Relaxed structures from a DFT study of Sb on Au's site at the top of the slip by 1/6[11-2] on (111) in Au (Fm-3m)

They can include metastable forms and reference structures, such as a clean host or a free molecule. Learned potentials proposed many of the starting structures, and made any amorphous part.

A guest at one site (Au107Sb), relaxed in r2SCAN with the slip held:
108
Lattice="8.7494 -5.0515 0 0 10.1029 0 0.802 0.4631 21.5242" pbc="T T T"
Au 5.836 -1.686 1.128
Au 8.75 -1.683 1.129
Au 1.458 0.842 1.123
Au 4.375 0.842 1.124
Au 7.291 0.841 1.134
Au 2.916 3.368 1.124
Au 5.831 3.366 1.13
Au 8.75 3.367 1.129
Au 1.458 5.897 1.128
Au 4.374 5.894 1.134
Au 7.291 5.894 1.129
Au 2.917 8.419 1.129
Au 8.748 -3.37 3.499
Au 4.386 -0.849 3.494
Au 7.297 -0.844 3.509
Au 2.917 1.684 3.491
Au 5.83 1.679 3.505
Au 8.748 1.687 3.509
Au 1.458 4.223 3.494
Au 4.369 4.209 3.505
Au 7.283 4.205 3.499
Au 2.918 6.741 3.509
Au 5.835 6.733 3.509
Au 1.456 9.261 3.499
Au 7.301 -2.532 5.895
Au 2.937 -0.008 5.859
Au 5.844 -0.014 5.886
Au 8.753 0.01 5.89
Au 1.462 2.548 5.859
Au 4.368 2.522 5.882
Au 7.276 2.516 5.882
Au 5.817 5.043 5.882
Au 8.734 5.043 5.873
Au 2.91 5.068 5.886
Au 1.458 7.589 5.895
Au 4.385 7.576 5.89
Au 5.848 -1.685 8.293
Au 8.743 -1.648 8.3
Sb 1.444 0.834 8.326
Au 4.421 0.844 8.284
Au 7.299 0.837 8.291
Au 8.706 3.332 8.292
Au 2.942 3.407 8.284
Au 5.821 3.361 8.286
Au 1.465 5.906 8.293
Au 4.374 5.903 8.291
Au 7.238 5.874 8.292
Au 2.944 8.396 8.3
Au 6.634 2.143 10.748
Au 5.173 4.674 10.748
Au 6.638 -2.906 10.755
Au 2.27 -0.395 10.81
Au 5.178 -0.38 10.756
Au 8.09 -0.372 10.766
Au 0.793 2.164 10.81
Au 3.738 2.158 10.77
Au 2.26 4.674 10.756
Au 8.072 4.66 10.791
Au 0.803 7.202 10.755
Au 3.723 7.192 10.766
Au 5.176 -2.057 13.146
Au 6.636 0.468 13.147
Au 0.807 5.511 13.146
Au 3.724 5.513 13.147
Au 8.082 -2.057 13.165
Au 0.795 0.459 13.169
Au 3.722 0.467 13.16
Au 2.265 2.99 13.16
Au 5.184 2.993 13.151
Au 8.093 2.98 13.155
Au 6.627 5.519 13.155
Au 2.259 8.027 13.165
Au 8.091 -3.746 15.533
Au 3.719 -1.22 15.529
Au 6.63 -1.217 15.529
Au 2.261 1.305 15.532
Au 5.179 1.306 15.529
Au 8.095 1.303 15.526
Au 0.803 3.831 15.529
Au 3.721 3.832 15.529
Au 6.635 3.831 15.529
Au 2.261 6.35 15.529
Au 5.176 6.359 15.526
Au 0.801 8.88 15.533
Au 6.633 -2.905 17.905
Au 2.26 -0.382 17.905
Au 5.178 -0.379 17.904
Au 8.092 -0.376 17.901
Au 0.8 2.148 17.905
Au 3.719 2.147 17.902
Au 6.638 2.146 17.903
Au 2.261 4.673 17.904
Au 5.177 4.676 17.903
Au 8.092 4.672 17.905
Au 0.801 7.197 17.905
Au 3.72 7.196 17.901
Au 5.176 -2.065 20.279
Au 8.094 -2.062 20.279
Au 0.8 0.462 20.277
Au 3.72 0.463 20.275
Au 6.639 0.463 20.28
Au 2.261 2.99 20.275
Au 5.177 2.989 20.275
Au 8.092 2.987 20.281
Au 0.8 5.515 20.279
Au 3.72 5.518 20.28
Au 6.632 5.514 20.281
Au 2.261 8.04 20.279

A guest at one site (Au107Sb), relaxed in r2SCAN with the slip held:
108
Lattice="8.7494 -5.0515 0 0 10.1029 0 0.802 0.4631 21.5242" pbc="T T T"
Au 5.835 -1.681 1.127
Au 8.751 -1.687 1.124
Au 1.447 0.835 1.11
Au 4.375 0.84 1.11
Au 7.303 0.835 1.111
Au 2.915 3.369 1.11
Au 5.834 3.368 1.107
Au 8.748 3.364 1.126
Au 1.462 5.894 1.127
Au 4.375 5.907 1.111
Au 7.287 5.894 1.126
Au 2.914 8.422 1.124
Au 8.74 -3.374 3.505
Au 4.374 -0.837 3.506
Au 7.302 -0.846 3.505
Au 2.896 1.672 3.471
Au 5.854 1.672 3.468
Au 8.758 1.677 3.508
Au 1.463 4.207 3.506
Au 4.375 4.233 3.468
Au 7.286 4.207 3.503
Au 2.918 6.747 3.505
Au 5.831 6.747 3.508
Au 1.448 9.257 3.505
Au 7.29 -2.525 5.901
Au 2.898 -0.032 5.903
Au 5.852 -0.031 5.903
Au 8.749 0 5.904
Au 1.421 2.526 5.903
Sb 4.378 2.528 5.919
Au 7.328 2.524 5.905
Au 2.899 5.084 5.903
Au 5.85 5.084 5.905
Au 8.748 5.051 5.899
Au 1.458 7.576 5.901
Au 4.374 7.578 5.904
Au 5.832 -1.69 8.308
Au 8.738 -1.674 8.306
Au 1.456 0.84 8.307
Au 7.288 0.846 8.313
Au 8.764 3.373 8.304
Au 1.452 5.896 8.308
Au 4.377 5.888 8.313
Au 7.303 5.903 8.304
Au 2.919 8.405 8.306
Au 4.368 0.815 8.352
Au 2.89 3.375 8.352
Au 5.859 3.383 8.352
Au 6.639 -2.906 10.759
Au 2.262 -0.379 10.756
Au 5.183 -0.392 10.781
Au 8.095 -0.379 10.764
Au 0.803 2.148 10.756
Au 3.718 2.147 10.783
Au 6.636 2.139 10.78
Au 2.252 4.684 10.781
Au 5.171 4.678 10.78
Au 8.092 4.672 10.754
Au 0.802 7.203 10.759
Au 3.719 7.2 10.764
Au 8.094 -2.064 13.144
Au 0.801 0.462 13.14
Au 8.095 2.992 13.148
Au 6.639 5.515 13.148
Au 2.26 8.042 13.144
Au 5.179 -2.068 13.151
Au 3.716 0.461 13.151
Au 6.637 0.461 13.154
Au 2.257 2.988 13.151
Au 5.177 2.989 13.156
Au 0.799 5.519 13.151
Au 3.718 5.517 13.154
Au 8.095 -3.745 15.52
Au 3.718 -1.223 15.522
Au 6.638 -1.225 15.523
Au 2.259 1.304 15.521
Au 5.177 1.302 15.525
Au 8.094 1.306 15.524
Au 0.8 3.831 15.522
Au 3.716 3.832 15.525
Au 6.635 3.831 15.522
Au 2.258 6.361 15.523
Au 5.178 6.356 15.524
Au 0.804 8.882 15.52
Au 6.637 -2.902 17.897
Au 2.258 -0.381 17.897
Au 5.177 -0.379 17.896
Au 8.095 -0.381 17.898
Au 0.799 2.146 17.897
Au 3.715 2.145 17.894
Au 6.637 2.146 17.894
Au 2.26 4.673 17.896
Au 5.177 4.674 17.894
Au 8.093 4.673 17.893
Au 0.805 7.199 17.897
Au 3.717 7.201 17.898
Au 5.177 -2.058 20.27
Au 8.092 -2.064 20.274
Au 0.798 0.461 20.27
Au 3.718 0.462 20.268
Au 6.636 0.462 20.269
Au 2.259 2.989 20.268
Au 5.177 2.989 20.263
Au 8.095 2.989 20.268
Au 0.806 5.513 20.27
Au 3.718 5.516 20.269
Au 6.636 5.516 20.268
Au 2.259 8.04 20.274

A guest at one site (Au107Sb), relaxed in r2SCAN with the slip held:
108
Lattice="8.7494 -5.0515 0 0 10.1029 0 0.802 0.4631 21.5242" pbc="T T T"
Au 5.843 -1.688 1.124
Au 8.753 -1.686 1.123
Au 1.437 0.829 1.083
Au 4.396 0.829 1.085
Au 7.301 0.835 1.126
Au 2.917 3.393 1.085
Au 5.829 3.365 1.122
Au 8.739 3.363 1.123
Au 1.46 5.905 1.124
Au 4.373 5.905 1.126
Au 7.282 5.887 1.123
Au 2.916 8.424 1.123
Au 8.713 -3.369 3.519
Au 4.393 -0.874 3.521
Au 7.291 -0.842 3.521
Sb 2.916 1.684 3.525
Au 5.869 1.684 3.522
Au 8.749 1.685 3.521
Au 1.44 4.242 3.521
Au 4.393 4.241 3.522
Au 7.291 4.209 3.52
Au 2.917 6.735 3.521
Au 5.833 6.735 3.521
Au 1.439 9.23 3.519
Au 7.281 -2.519 5.916
Au 5.829 0.002 5.919
Au 8.739 0.005 5.918
Au 7.301 2.532 5.918
Au 2.917 5.047 5.919
Au 5.843 5.056 5.918
Au 8.753 5.054 5.92
Au 1.459 7.565 5.916
Au 4.374 7.566 5.918
Au 2.917 -0.026 5.957
Au 1.436 2.539 5.957
Au 4.397 2.539 5.959
Au 5.828 -1.684 8.307
Au 8.735 -1.677 8.321
Au 1.457 0.841 8.324
Au 4.377 0.841 8.324
Au 7.29 0.845 8.308
Au 2.916 3.37 8.324
Au 5.848 3.376 8.324
Au 8.755 3.367 8.305
Au 1.455 5.889 8.307
Au 4.377 5.89 8.308
Au 7.293 5.898 8.305
Au 2.915 8.404 8.321
Au 6.636 -2.904 10.755
Au 2.26 -0.38 10.762
Au 5.177 -0.381 10.762
Au 8.091 -0.374 10.761
Au 0.801 2.147 10.762
Au 3.718 2.147 10.766
Au 6.636 2.145 10.762
Au 2.259 4.674 10.762
Au 5.176 4.675 10.762
Au 8.092 4.672 10.754
Au 0.803 7.199 10.755
Au 3.721 7.195 10.761
Au 5.18 -2.066 13.141
Au 8.091 -2.062 13.141
Au 0.801 0.462 13.14
Au 3.719 0.46 13.143
Au 6.636 0.463 13.143
Au 2.258 2.991 13.143
Au 5.176 2.989 13.141
Au 8.095 2.989 13.14
Au 0.801 5.519 13.141
Au 3.719 5.515 13.143
Au 6.636 5.516 13.14
Au 2.26 8.038 13.141
Au 8.09 -3.747 15.515
Au 3.719 -1.221 15.515
Au 6.636 -1.223 15.517
Au 2.258 1.304 15.512
Au 5.179 1.304 15.513
Au 8.096 1.305 15.517
Au 0.802 3.831 15.515
Au 3.719 3.833 15.513
Au 6.634 3.83 15.512
Au 2.259 6.359 15.517
Au 5.178 6.359 15.517
Au 0.8 8.88 15.515
Au 6.634 -2.905 17.893
Au 2.259 -0.38 17.886
Au 5.178 -0.38 17.887
Au 8.097 -0.381 17.889
Au 0.801 2.147 17.886
Au 3.719 2.147 17.881
Au 6.637 2.147 17.886
Au 2.26 4.674 17.887
Au 5.178 4.675 17.886
Au 8.088 4.67 17.887
Au 0.801 7.198 17.893
Au 3.719 7.203 17.889
Au 5.178 2.99 20.25
Au 5.179 -2.06 20.27
Au 8.095 -2.066 20.267
Au 0.789 0.456 20.251
Au 3.719 0.461 20.251
Au 6.647 0.456 20.253
Au 2.259 2.99 20.251
Au 8.092 2.985 20.27
Au 0.806 5.515 20.27
Au 3.719 5.529 20.253
Au 6.631 5.515 20.27
Au 2.258 8.043 20.267

A guest at one site (Au107Sb), relaxed in r2SCAN with the slip held:
108
Lattice="8.7494 -5.0515 0 0 10.1029 0 0.802 0.4631 21.5242" pbc="T T T"
Au 5.833 -1.684 1.139
Au 8.731 -1.652 1.139
Sb 1.459 0.842 1.14
Au 4.411 0.842 1.141
Au 7.291 0.842 1.14
Au 8.731 3.336 1.138
Au 2.935 3.399 1.141
Au 5.833 3.368 1.14
Au 1.458 5.894 1.139
Au 4.375 5.893 1.14
Au 7.255 5.893 1.138
Au 2.935 8.387 1.139
Au 4.371 -0.84 3.537
Au 7.281 -0.837 3.536
Au 5.842 1.69 3.536
Au 8.75 1.672 3.534
Au 1.458 4.205 3.537
Au 4.385 4.215 3.536
Au 7.295 4.212 3.538
Au 2.915 6.724 3.536
Au 5.824 6.742 3.534
Au 8.728 -3.355 3.575
Au 2.939 1.697 3.576
Au 1.458 9.236 3.575
Au 7.279 -2.518 5.931
Au 2.918 -0.001 5.934
Au 5.832 0.004 5.917
Au 8.746 -0.003 5.915
Au 1.458 2.528 5.934
Au 4.388 2.533 5.934
Au 7.295 2.525 5.916
Au 2.919 5.049 5.917
Au 5.834 5.055 5.916
Au 8.748 5.051 5.934
Au 1.458 7.563 5.931
Au 4.371 7.576 5.915
Au 5.829 -1.682 8.303
Au 8.748 -1.682 8.307
Au 1.457 0.841 8.313
Au 4.375 0.841 8.306
Au 7.293 0.843 8.302
Au 2.916 3.369 8.306
Au 5.838 3.371 8.307
Au 8.749 3.366 8.305
Au 1.458 5.889 8.303
Au 4.376 5.894 8.302
Au 7.289 5.894 8.305
Au 2.917 8.417 8.307
Au 6.632 -2.904 10.749
Au 3.72 2.147 10.749
Au 0.801 7.196 10.749
Au 2.262 -0.381 10.755
Au 5.177 -0.378 10.751
Au 8.091 -0.376 10.751
Au 0.8 2.149 10.755
Au 6.637 2.145 10.751
Au 2.261 4.673 10.751
Au 5.177 4.675 10.751
Au 8.093 4.672 10.751
Au 3.72 7.195 10.751
Au 5.178 -2.064 13.134
Au 8.093 -2.063 13.133
Au 0.799 0.461 13.131
Au 3.72 0.463 13.132
Au 6.638 0.463 13.135
Au 2.261 2.991 13.132
Au 5.176 2.988 13.131
Au 8.092 2.986 13.134
Au 0.801 5.517 13.134
Au 3.72 5.517 13.135
Au 6.632 5.515 13.134
Au 2.26 8.04 13.133
Au 8.092 -3.747 15.505
Au 3.72 -1.222 15.505
Au 6.639 -1.223 15.508
Au 2.26 1.305 15.5
Au 5.179 1.305 15.506
Au 8.092 1.304 15.511
Au 0.802 3.832 15.505
Au 3.72 3.832 15.506
Au 6.63 3.828 15.506
Au 2.26 6.361 15.508
Au 5.176 6.356 15.511
Au 0.801 8.881 15.505
Au 6.636 -2.908 17.886
Au 2.26 -0.381 17.87
Au 5.189 -0.386 17.872
Au 8.097 -0.378 17.888
Au 0.8 2.148 17.87
Au 3.72 2.148 17.869
Au 6.634 2.143 17.888
Au 2.261 4.687 17.872
Au 5.173 4.673 17.888
Au 8.08 4.665 17.87
Au 0.8 7.201 17.886
Au 3.721 7.201 17.888
Au 0.78 0.45 20.227
Au 3.741 0.451 20.228
Au 2.261 3.014 20.228
Au 5.187 -2.067 20.267
Au 8.097 -2.065 20.266
Au 6.645 0.456 20.27
Au 5.173 2.987 20.265
Au 8.083 2.984 20.267
Au 0.804 5.526 20.267
Au 3.717 5.526 20.27
Au 6.625 5.508 20.267
Au 2.26 8.045 20.266

A guest at one site (Au107Sb), relaxed in r2SCAN with the slip held:
108
Lattice="8.7494 -5.0515 0 0 10.1029 0 0.802 0.4631 21.5242" pbc="T T T"
Au 5.822 -1.68 1.155
Au 8.75 -1.688 1.155
Au 4.384 0.848 1.155
Au 7.292 0.83 1.152
Au 1.48 0.855 1.195
Au 8.749 3.342 1.194
Au 2.927 3.373 1.155
Au 5.837 3.37 1.157
Au 1.457 5.882 1.155
Au 4.365 5.9 1.152
Au 7.269 5.906 1.194
Au 2.913 8.422 1.155
Au 4.373 -0.838 3.536
Au 7.288 -0.845 3.533
Au 5.837 1.683 3.533
Au 8.749 1.669 3.55
Au 1.461 4.207 3.536
Au 4.376 4.213 3.533
Au 2.913 6.734 3.533
Au 5.82 6.742 3.55
Au 8.749 -3.365 3.552
Au 2.929 1.691 3.551
Au 7.29 4.209 3.553
Au 1.46 9.26 3.552
Au 7.289 -2.525 5.916
Au 2.918 0 5.917
Au 5.834 0 5.911
Au 8.749 -0.005 5.914
Au 1.459 2.527 5.917
Au 4.379 2.529 5.916
Au 7.29 2.524 5.916
Au 2.917 5.052 5.911
Au 5.831 5.051 5.916
Au 8.749 5.051 5.922
Au 1.458 7.575 5.916
Au 4.371 7.579 5.914
Au 5.832 -1.683 8.296
Au 8.748 -1.683 8.295
Au 1.461 0.844 8.297
Au 4.379 0.841 8.297
Au 7.289 0.839 8.295
Au 2.918 3.371 8.297
Au 5.834 3.368 8.299
Au 8.749 3.366 8.299
Au 1.459 5.892 8.296
Au 4.371 5.893 8.295
Au 7.29 5.894 8.299
Au 2.916 8.418 8.295
Au 6.635 -2.903 10.744
Au 2.262 -0.379 10.741
Au 5.18 -0.378 10.745
Au 8.093 -0.377 10.744
Au 0.802 2.148 10.741
Au 3.717 2.146 10.741
Au 6.633 2.143 10.743
Au 2.263 4.676 10.745
Au 5.173 4.673 10.743
Au 8.09 4.671 10.743
Au 0.803 7.198 10.744
Au 3.72 7.197 10.744
Au 5.181 -2.065 13.126
Au 8.093 -2.061 13.124
Au 0.802 0.463 13.118
Au 3.721 0.463 13.124
Au 6.634 0.462 13.129
Au 2.262 2.991 13.124
Au 5.172 2.986 13.124
Au 8.092 2.987 13.123
Au 0.802 5.519 13.126
Au 3.717 5.514 13.129
Au 6.633 5.514 13.123
Au 2.262 8.039 13.124
Au 8.091 -3.745 15.488
Au 3.731 -1.228 15.49
Au 6.639 -1.22 15.507
Au 2.262 1.306 15.487
Au 5.175 1.301 15.506
Au 8.091 1.308 15.504
Au 0.802 3.845 15.49
Au 3.715 3.831 15.506
Au 6.622 3.823 15.489
Au 2.263 6.359 15.507
Au 5.178 6.353 15.504
Au 0.802 8.88 15.488
Au 2.282 -0.392 17.846
Au 0.802 2.172 17.846
Au 8.071 4.66 17.845
Au 6.639 -2.907 17.885
Au 5.186 -0.386 17.887
Au 8.095 -0.368 17.885
Au 3.714 2.144 17.883
Au 6.625 2.142 17.885
Au 2.259 4.684 17.887
Au 5.167 4.666 17.885
Au 0.802 7.203 17.885
Au 3.729 7.194 17.885
Au 5.177 -2.063 20.282
Au 8.075 -2.031 20.282
Sb 0.802 0.463 20.282
Au 3.755 0.464 20.283
Au 6.635 0.463 20.282
Au 2.279 3.02 20.283
Au 5.177 2.989 20.282
Au 8.074 2.957 20.281
Au 0.802 5.515 20.282
Au 3.719 5.514 20.282
Au 6.598 5.514 20.281
Au 2.278 8.009 20.282
